Computed properties of SrMgAl (P4/nmm)

This crystal was derived from SrMgZn (P4/nmm; itself a constructed crystal) by replacing Zn by Al.

We optimised the atoms and lattice with plane-wave r2SCAN, keeping the symmetry. For comparison we relaxed it with the hybrid HSE06.

Computing times, on virtual CPUs of a shared AMD EPYC server
Method | k-points | One run
r2SCAN | 8×8×5 | 43 s on 1 CPU
r2SCAN+SOC | 8×8×5 | 84 s on 1 CPU
HISS | 7×7×4 | 1.8 min on 4 CPUs
HSE06 | 7×7×4 | 71 s on 4 CPUs
One run is the wall time to compute the 6-atom cell from scratch, at fixed geometry with those k-points, plus any analysis of its bands, orbitals and charges, which differs between methods.

The plasma energy is the unscreened one, from the bands' slopes on the Fermi surface, which was sampled on a fine grid of its own, and not on the k-mesh. It is not the plasmon's energy, which is shifted by transitions between bands. Among metals that have been measured, Drude fits to optical data mostly come within 10% of such values for simple and noble metals. They are up to about 40% lower for transition metals and their compounds, and lower still for strongly correlated ones. The mean over directions is a root mean square, and can be far from the value in any one direction: here the values in the basal plane and along c differ by a factor of up to 2.4. The resistivity is only the part that phonons cause in a perfect, ordered crystal, by the Boltzmann equation with harmonic phonons and no thermal expansion. In tests, half of 74 compounds measured 1.1 to 2 times r2SCAN's value, or 1.2 to 2.1 times PBEsol's, in part from their defects. A quarter measured more, carbides often several times as much, and a few about a third less than was computed. The mean over directions is the inverse of the mean conductivity, and is near a polycrystal's value. HSE06 tends to make a metal's bands too wide and its moments too large, so a GGA is often nearer to measurement.

The crystal is tetragonal (P4/nmm). Its primitive cell in JSON:
{"lattice_angstrom": [[4.733, 0.0, 0.0], [0.0, 4.733, 0.0], [0.0, 0.0, 7.9129]], "species": ["Mg", "Mg", "Al", "Al", "Sr", "Sr"], "fractional": [[0.0, 0.0, 0.0], [0.5, 0.5, 0.0], [0.5, 0.0, 0.785], [0.0, 0.5, 0.215], [0.5, 0.0, 0.3352], [0.0, 0.5, 0.6648]]}

Formation energy (eV/atom): r2SCAN gives −0.176, HSE06 gives −0.153
Volume per atom (Å³): r2SCAN gives 29.54, HSE06 gives 29.69
Resistivity from phonons at 300 K (mean over directions), in μΩ cm: r2SCAN gives 20.9
Drude plasma energy (mean over directions), in eV: r2SCAN gives 3.88

It has no band gap in r2SCAN. It has none in HISS or HSE06 either.

At 0 K, r2SCAN finds no imaginary vibration in a supercell of 108 atoms.